Relaxed structures: amorphous B43Si32Na25 oxide

A learned potential made each cell by melting and quenching, and DFT then relaxed it at 0 K.

A cell of the glass, with its volume free (B18Na10O58Si13), relaxed in r2SCAN+rVV10:
99
Lattice="10.8634 0 0 0 10.8634 0 0 0 10.8634" pbc="T T T"
O 2.112 0.837 0.058
O 7.003 3.624 0.112
O 4.481 10.626 0.071
Si 0.515 1.079 0.171
B 0.254 6.62 0.381
O 0.22 8 0.377
O 9.188 4.662 0.492
O 10.721 10.529 0.615
O 8.662 8.967 0.717
Na 5.987 1.417 0.997
B 4.887 9.674 1.025
B 8.1 3.942 1.063
O 6.286 9.841 1.183
O 0.03 2.164 1.298
Na 5.2 4.691 1.296
O 0.689 6.011 1.535
O 3.889 2.943 1.571
O 8.539 2.673 1.714
O 4.091 8.873 1.67
Na 1.887 8.883 1.774
Si 7.477 8.966 1.814
B 9.758 2.235 2.107
O 7.482 4.774 2.128
O 6.939 7.442 2.074
B 3.678 1.942 2.364
Na 1.655 3.824 2.451
O 9.307 6.721 2.705
O 4.719 1.065 2.799
O 2.389 1.552 2.833
Si 7.785 6.221 2.777
Si 0.067 6.636 2.965
O 4.545 5.51 3.299
O 7.917 9.665 3.261
Na 4.719 7.677 3.421
O 0.715 7.986 3.406
O 9.87 1.934 3.451
B 2.037 0.481 3.594
O 0.706 0.255 3.812
B 3.791 4.686 3.906
O 5.651 9.738 3.944
O 0.264 5.364 3.972
Si 4.55 0.08 4.079
O 2.975 10.474 4.133
B 6.988 10.11 4.182
B 0.003 1.391 4.252
O 7.261 6.105 4.298
Na 8.157 3.254 4.378
O 2.983 3.867 4.388
Na 10.557 8.996 5.108
O 7.251 0.075 5.232
O 4.907 0.827 5.433
O 0.324 1.858 5.442
Si 10.688 5.375 5.553
Si 6.49 6.137 5.721
O 5.342 7.286 5.728
O 9.958 3.952 5.795
O 9.799 6.709 5.804
O 6.766 2.288 5.936
B 6.252 0.919 5.974
O 5.84 4.693 5.995
B 8.666 7.338 6.348
O 8.507 8.643 6.34
B 10.692 2.82 6.428
O 1.118 5.489 6.506
B 4.261 7.515 6.682
Na 2.405 10.391 6.681
O 7.634 6.47 6.811
Si 6.03 3.39 6.887
O 3.932 8.745 6.969
Na 6.311 9.093 6.984
O 0.179 9.993 7.136
Na 8.925 10.791 7.056
O 3.783 6.32 7.206
O 9.719 2.105 7.273
O 0.956 3.238 7.268
O 6.111 0.47 7.413
O 4.669 2.686 7.446
B 1.49 4.475 7.37
O 6.898 3.747 8.236
B 0.102 9.215 8.183
Si 4.988 1.317 8.273
B 2.97 6.081 8.276
O 2.355 4.857 8.379
O 1.004 8.157 8.389
O 3.605 0.554 8.653
Si 9.776 2.418 8.837
O 9.892 3.999 9.15
B 2.132 8.176 9.128
O 9.959 9.364 9.21
O 2.868 7.034 9.287
O 8.359 1.897 9.482
O 0.056 1.562 9.585
O 5.753 1.817 9.635
Si 7.038 2.832 9.568
O 2.432 9.334 9.84
Si 3.134 10.755 10.079
B 9.915 4.82 10.231
O 10.727 5.929 10.151
Si 10.062 9.199 10.813

A cell of the glass, with its volume free (B18Na10O58Si13), relaxed in r2SCAN+rVV10:
99
Lattice="11.2735 0 0 0 11.2735 0 0 0 11.2735" pbc="T T T"
O 9.078 0.096 0.396
B 7.825 0.648 0.447
O 1.486 5.226 0.456
O 5.715 7.372 0.532
O 3.986 5.544 0.742
Si 6.865 8.49 0.681
Si 10.455 10.664 0.837
Si 11.219 5.075 0.876
O 8.238 7.696 1.008
O 10.405 9.079 0.97
O 2.954 3.078 1.128
O 10.541 6.498 1.086
Si 2.767 4.63 1.288
Na 1.294 1.668 1.44
Si 5.235 6.185 1.505
O 7.085 0.592 1.591
O 6.355 4.992 1.587
Si 9.726 7.766 1.614
O 2.757 11.128 1.612
Na 4.513 1.447 1.713
O 6.509 9.374 1.985
O 11.027 11.267 2.242
O 11.211 4.228 2.27
B 7.389 4.762 2.422
O 7.942 3.527 2.488
B 2.409 10.353 2.548
Si 6.938 10.72 2.775
O 9.783 1.824 2.851
O 2.595 5.13 2.868
O 4.864 6.765 2.975
B 10.317 0.633 3.248
O 7.938 5.766 3.199
O 9.865 7.787 3.216
O 2.054 9.583 3.469
O 8.326 10.452 3.54
Si 8.929 2.949 3.644
O 5.715 11.249 3.637
B 11.158 4.275 3.651
Na 2.529 7.461 3.869
B 2.313 4.434 4.011
O 9.968 4.033 4.26
B 7.362 6.277 4.318
O 4.071 1.401 4.381
O 0.998 4.403 4.431
B 5.037 6.623 4.373
O 10.266 0.173 4.517
B 4.737 0.16 4.634
O 3.3 3.846 4.741
O 6.153 5.815 4.764
Si 9.495 7.829 4.794
B 9.07 10.59 4.824
O 8.068 2.379 4.854
O 7.953 7.288 5.015
O 4.314 7.228 5.27
O 9.59 9.33 5.325
Na 0.632 9.892 5.272
Si 3.36 2.372 5.461
O 4.479 10.623 5.615
O 1.826 1.99 5.725
O 10.405 6.823 5.666
O 1.338 7.75 5.796
O 8.225 11.186 5.841
Si 7.949 1.458 6.181
B 0.435 6.886 6.16
O 6.35 1.541 6.508
Na 3.271 8.9 6.453
B 0.935 1.413 6.601
Na 6.329 10.197 6.734
O 4.194 2.451 6.878
Na 6.04 7.045 6.873
O 1.241 0.091 6.954
O 11.142 2.131 6.985
O 0.649 5.86 7.151
B 5.412 2.038 7.35
O 8.763 2.022 7.439
B 1.322 5.014 7.831
B 10.121 1.993 7.996
B 1.964 11.016 8.113
O 6.433 8.572 8.383
O 2.661 9.955 8.351
O 1.943 4.211 8.539
O 5.712 2.162 8.704
O 10.341 0.803 8.833
O 10.118 3.205 8.93
O 6.156 10.858 8.946
O 1.787 0.767 9.151
Na 7.876 3.126 9.25
B 6.495 9.513 9.286
Si 0.316 0.869 9.822
Si 5.871 0.923 9.836
Na 3.109 2.679 9.927
B 10.719 3.301 10.132
O 7.31 1.3 10.611
O 0.301 2.315 10.628
O 6.904 9.41 10.643
Na 3.11 10.517 10.568
O 4.606 0.92 10.757
O 10.387 4.334 10.974
O 0.299 11.01 10.988

A cell of the glass, with its volume free (B17Na11O57Si13), relaxed in r2SCAN+rVV10:
98
Lattice="10.9474 0 0 0 10.9474 0 0 0 10.9474" pbc="T T T"
O 4.587 2.46 0.045
B 6.965 7.925 0.079
O 6.574 6.552 0.205
O 0.496 4.813 0.311
B 10.421 0.487 0.568
O 2.342 7.038 0.725
O 9.109 0.704 0.942
Na 2.672 3.354 0.867
B 10.219 4.784 0.931
B 1.807 0.617 0.998
O 8.073 7.989 0.958
O 9.476 5.927 1.123
O 0.497 0.869 1.392
O 9.811 3.572 1.409
O 7.343 4.558 1.436
Si 7.799 6.304 1.358
O 4.106 5.043 1.605
O 2.76 1.152 1.821
Si 3.206 6.318 1.871
Na 5.425 3.09 2.041
O 4.174 10.174 1.953
B 8.657 1.016 2.194
Si 8.401 3.631 2.232
B 3.946 0.612 2.338
O 7.829 2.121 2.348
Na 0.118 7.369 2.506
O 4.118 7.521 2.563
O 2.005 5.863 2.95
O 7.486 6.484 3.011
O 4.75 1.265 3.126
Si 3.967 9.042 3.09
O 8.988 0.278 3.274
O 8.698 4.271 3.697
O 2.501 9.345 3.734
O 7.026 10.132 3.911
Na 5.391 5.87 3.975
B 8.04 0.036 4.247
B 2.257 5.419 4.231
Si 8.43 5.822 4.171
O 4.968 9.164 4.349
O 9.743 6.682 4.382
O 1.727 4.263 4.688
B 5.904 10.082 4.701
O 0.682 7.969 4.777
O 3.154 6.165 4.962
Na 4.591 2.013 5.195
Si 1.902 8.946 5.185
O 8.085 0.594 5.474
O 7.547 5.713 5.542
O 5.066 4.149 5.659
Si 10.456 7.415 5.841
O 5.776 10.844 5.841
B 3.524 6.952 6.019
O 1.375 10.225 6.045
Si 1.759 3.432 6.114
O 3.024 8.21 6.137
O 9.062 8.303 6.138
O 2.583 2.114 6.214
B 7.072 0.134 6.488
O 0.14 3.294 6.526
O 10.646 5.937 6.529
B 7.644 5.019 6.725
O 4.536 6.532 6.847
B 8.824 9.456 6.823
Na 9.361 1.728 6.9
O 8.722 4.221 7.043
Si 5.099 4.958 6.999
O 7.535 9.827 7.08
O 2.273 4.561 7.227
Si 10.308 4.558 7.21
O 0.333 8.164 7.207
O 9.858 10.31 7.264
Si 0.467 9.749 7.355
O 7.041 1.222 7.461
Na 3.06 0.48 7.641
O 6.618 5.13 7.617
B 2.966 4.319 8.378
O 4.33 4.377 8.372
Na 5.38 8.152 8.377
B 6.287 1.499 8.512
O 1.244 10.396 8.598
O 10.636 4.557 8.802
O 5.038 0.976 8.973
O 1.383 6.537 9.355
O 6.531 2.465 9.483
O 3.477 8.267 9.538
O 2.272 4.105 9.556
Si 0.925 5.062 9.713
B 5.261 2.029 9.993
B 1.007 10.223 10.037
Si 2.145 7.749 10.181
O 6.504 8.87 10.235
O 10.618 10.813 10.34
Na 8.575 9.783 10.406
Na 5.488 4.704 10.549
O 0.976 8.853 10.453
Na 4.456 9.982 10.592
O 2.086 0.012 10.768

A cell of the glass, with its volume free (B18Na10O60Si14), relaxed in r2SCAN+rVV10:
102
Lattice="10.9101 0 0 0 10.9101 0 0 0 10.9101" pbc="T T T"
Na 0.202 1.008 0.111
B 8.763 3.394 0.141
O 3.015 3.316 0.32
B 3.717 0.162 0.398
O 2.48 0.893 0.49
O 6.372 7.575 0.57
O 9.949 10.073 0.648
O 4.563 1.425 0.742
Si 6.145 2.338 0.74
O 7.519 3.369 0.8
Na 6.054 10.046 0.776
B 3.222 2.039 1.026
O 0.488 7.398 0.997
O 9.922 3.577 1.058
Na 4.239 6.773 1.131
B 9.216 9.283 1.231
O 3.915 10.039 1.461
Si 7.123 7.553 2.017
O 8.425 8.586 1.985
B 1.147 7.45 2.186
O 2.353 8.099 2.306
O 0.356 1.779 2.352
O 6.198 1.985 2.36
O 5.346 5.269 2.366
O 2.971 2.217 2.462
Si 10.125 2.937 2.541
O 7.577 6.148 2.63
Si 2.995 9.562 2.687
B 6.573 5.164 2.82
O 6.074 8.333 2.98
O 1.829 10.622 2.997
Si 1.747 1.339 3.072
O 8.798 2.17 3.05
O 0.592 6.721 3.186
Si 7.278 2.543 3.416
O 10.631 3.984 3.654
O 7.016 4.124 3.688
Na 4.151 4.173 3.897
O 3.902 9.31 4.023
Si 5.491 9.067 4.303
O 6.281 10.476 4.426
B 0.457 6.903 4.525
O 1.719 1.66 4.638
O 6.92 1.824 4.835
B 6.111 0.749 5.099
O 1.007 8.056 5.08
Si 10.594 4.365 5.26
O 10.766 6.007 5.318
O 4.717 5.964 5.447
O 5.646 8.17 5.633
O 1.147 3.88 5.879
B 5.632 6.785 5.913
O 5.128 0.871 6.021
Si 1.836 2.429 6.032
Na 7.231 4.159 5.989
O 9.392 3.801 6.084
B 0.408 8.709 6.12
O 9.95 8.829 6.151
O 3.392 2.757 6.397
Na 3.132 7.819 6.369
O 6.667 6.353 6.78
O 1.19 1.42 7.098
Si 4.72 2.039 7.1
O 1.243 9.186 7.102
Na 3.986 4.81 7.177
B 9.278 9.102 7.321
O 5.747 3.193 7.427
O 7.921 9.244 7.351
B 7.281 6.668 7.962
Na 9.7 3.019 8.139
O 8.609 6.283 8.11
O 2.919 6.499 8.178
O 5.707 10.345 8.288
O 4.158 1.227 8.416
B 1.016 1.454 8.481
O 9.982 9.254 8.486
Si 0.665 9.573 8.599
Si 7.238 9.996 8.645
O 8.114 0.455 8.862
B 4.679 0.082 8.961
O 0.959 0.156 9.042
O 6.561 7.045 9.072
O 0.762 2.523 9.184
Na 6.476 4.447 9.185
B 3.059 5.92 9.329
O 3.917 4.822 9.555
Si 9.204 6.015 9.63
O 10.826 6.227 9.649
O 1.299 8.586 9.692
B 7.991 1.25 9.975
O 8.847 4.475 9.96
O 7.34 9.133 10.002
O 4.212 10.45 10.112
O 8.97 2.142 10.241
B 7.197 7.698 10.247
Si 1.006 7.183 10.392
B 4.051 3.85 10.543
O 2.372 6.293 10.533
O 8.503 7.111 10.57
O 6.831 1.121 10.717
Na 0.915 4.08 10.668
O 5.343 3.503 10.764

A cell of the glass, with its volume free (B18Na10O58Si13), relaxed in r2SCAN+rVV10:
99
Lattice="10.7884 0 0 0 10.7884 0 0 0 10.7884" pbc="T T T"
Si 6.102 4.998 0.095
O 6.912 6.326 0.091
Si 3.088 4.826 0.375
O 8.622 10.472 0.389
B 9.715 9.586 0.515
O 8.023 1.955 0.604
Na 6.817 8.464 0.614
O 2.397 6.253 0.721
B 4.937 1.017 0.941
O 4.128 10.706 1.09
B 8.491 0.801 1.188
O 0.154 2.769 1.37
O 9.653 4.765 1.366
O 2.034 1.295 1.478
O 10.414 9.624 1.647
O 6.053 4.442 1.665
O 0.701 7.518 1.683
O 4.992 2.029 1.827
O 3.398 4.089 1.795
B 1.819 6.783 1.858
B 0.908 1.829 2.012
B 9.983 3.662 1.984
Si 2.827 0.015 2.134
O 1.986 9.459 2.123
Na 8.039 6.088 2.24
Si 4.847 3.567 2.265
B 0.655 8.847 2.298
O 8.757 0.782 2.511
O 6.924 8.262 2.858
O 2.328 6.526 3.091
O 0.508 1.347 3.249
O 9.447 3.191 3.215
O 3.341 0.368 3.629
Si 9.702 1.604 3.61
O 0.37 8.736 3.769
O 4.987 3.677 3.855
O 4.822 6.919 3.86
O 5.768 0.433 3.995
Si 6.275 7.594 4.126
Na 7.79 10.137 4.113
Na 6.934 2.355 4.332
Si 3.343 6.519 4.325
O 9.394 7.152 4.274
B 4.54 0.189 4.373
B 10.628 7.731 4.515
O 7.231 6.363 4.706
B 4.051 3.87 4.84
O 9.345 1.038 5.01
O 3.32 5.013 4.954
Na 1.377 0.098 5.107
B 8.478 6.671 5.212
O 6.206 8.599 5.441
O 2.884 7.592 5.454
O 0.537 7.284 5.626
O 4.234 10.417 5.65
O 3.931 2.851 5.734
B 1.682 8.004 5.957
O 7.35 2.539 6.43
Si 5.498 9.709 6.378
O 8.799 6.555 6.516
O 1.647 9.088 6.757
O 6.598 10.743 6.935
Na 9.641 2.015 7.007
O 5.294 4.492 7.221
Si 4.327 3.204 7.276
O 0.676 0.443 7.433
Si 6.683 1.527 7.395
Na 0.093 5.522 7.398
B 5.465 5.776 7.588
O 4.375 6.635 7.593
B 0.765 9.706 7.731
O 4.877 9.019 7.757
O 5.117 1.92 7.885
O 10.282 9.115 7.877
O 2.978 3.58 8.029
O 6.642 6.273 7.977
Si 8.22 6.582 8.086
B 4.298 7.866 8.137
O 0.291 3.402 8.352
B 1.392 0.506 8.615
O 8.28 8.146 8.618
O 7.542 1.498 8.824
O 9.186 5.672 8.914
B 9.496 8.72 8.896
Si 1.719 3.148 8.957
O 1.246 6.805 8.955
O 1.546 9.983 9.006
B 2.29 7.393 9.227
O 1.988 1.537 9.262
O 3.453 7.992 9.28
Na 3.844 10.591 9.408
Na 9.487 3.795 10
O 6.64 3.662 10.053
Si 6.931 2.082 10.188
O 9.918 8.756 10.235
O 2.031 3.966 10.335
O 4.505 5.076 10.41
O 5.679 1.069 10.573
Na 10.434 6.421 10.698

A cell of the glass, with its volume free (B17Na11O57Si13), relaxed in r2SCAN+rVV10:
98
Lattice="10.8145 0 0 0 10.8145 0 0 0 10.8145" pbc="T T T"
Na 10.43 0.043 0.27
Na 5.187 0.59 0.434
O 6.637 8.967 0.412
B 8.023 9.157 0.411
O 3.093 2.852 0.569
O 10.176 6.762 0.633
O 4.1 9.397 0.965
O 9.937 2.568 1.165
O 0.612 9.055 1.332
Si 5.453 8.82 1.543
Si 10.24 8.072 1.643
O 8.684 8.654 1.603
B 3.593 2.325 1.801
O 5.039 2.503 1.933
O 5.401 7.223 2.001
O 7.628 2.715 2.355
Na 7.805 6.556 2.356
Si 9.198 3.079 2.527
Na 2.431 10.029 2.473
O 2.909 1.573 2.597
O 6.187 4.868 2.662
Si 6.16 3.236 2.813
O 9.306 4.691 2.84
O 1.058 5.229 2.797
O 6.122 9.666 2.807
O 3.649 5.285 2.89
Si 5.078 6.017 3.018
O 10.133 7.235 3.101
Si 10.465 5.683 3.433
O 9.939 2.228 3.671
Si 2.329 5.556 3.804
O 4.082 9.891 4.035
B 5.393 10.014 3.973
Na 8.231 9.333 4.056
O 5.955 2.929 4.405
O 2.227 6.99 4.435
O 10.462 9.931 4.434
O 5.246 6.512 4.565
O 7.6 7.027 4.746
Na 3.073 1.011 4.822
O 2.138 4.373 4.972
O 6.251 10.412 5.024
O 10.569 5.55 5.094
Na 0.452 8.067 5.229
Si 9.602 2.242 5.263
O 8.172 2.994 5.346
B 6.465 6.631 5.274
Na 3.743 8.192 5.347
B 6.806 2.953 5.467
B 10.664 10.682 5.485
O 9.596 0.78 5.907
Si 0.792 4.488 5.869
O 10.759 3.123 5.975
O 1.027 10.756 6.244
B 5.755 10.353 6.364
O 4.427 0.168 6.518
O 6.356 6.136 6.605
O 6.293 2.992 6.723
Na 8.814 6.564 6.683
O 5.634 8.904 6.762
O 10.176 8.267 7.281
O 6.671 0.211 7.363
O 1.173 4.968 7.375
B 5.444 6.087 7.609
B 1.182 10.713 7.7
B 4.869 8.498 7.803
B 7.068 3.106 7.851
Si 3.869 0.089 8.029
Na 8.808 10.12 8.031
O 7.901 4.172 8.077
O 4.704 7.157 8.058
B 0.36 8.377 8.144
O 2.391 0.614 8.155
O 1.323 9.353 8.2
B 6.206 1.042 8.326
O 0.014 0.478 8.432
O 5.246 4.953 8.373
O 4.09 9.348 8.549
O 0.834 2.702 8.553
O 6.984 2.108 8.779
Si 1.345 4.188 8.806
O 4.959 0.95 8.938
B 10.751 1.746 8.858
O 9.104 6.164 9.13
O 0.63 7.445 9.198
O 2.842 4.135 9.372
Si 8.093 4.96 9.483
O 9.714 2.041 9.724
B 5.507 4.988 9.718
O 0.448 4.934 9.928
Si 10.52 6.377 9.933
O 6.717 5.553 10.089
Na 2.443 8.718 10.303
O 8.689 9.732 10.256
B 3.539 3.767 10.492
O 8.676 4.005 10.644
B 9.47 2.904 10.739
O 4.763 4.392 10.674
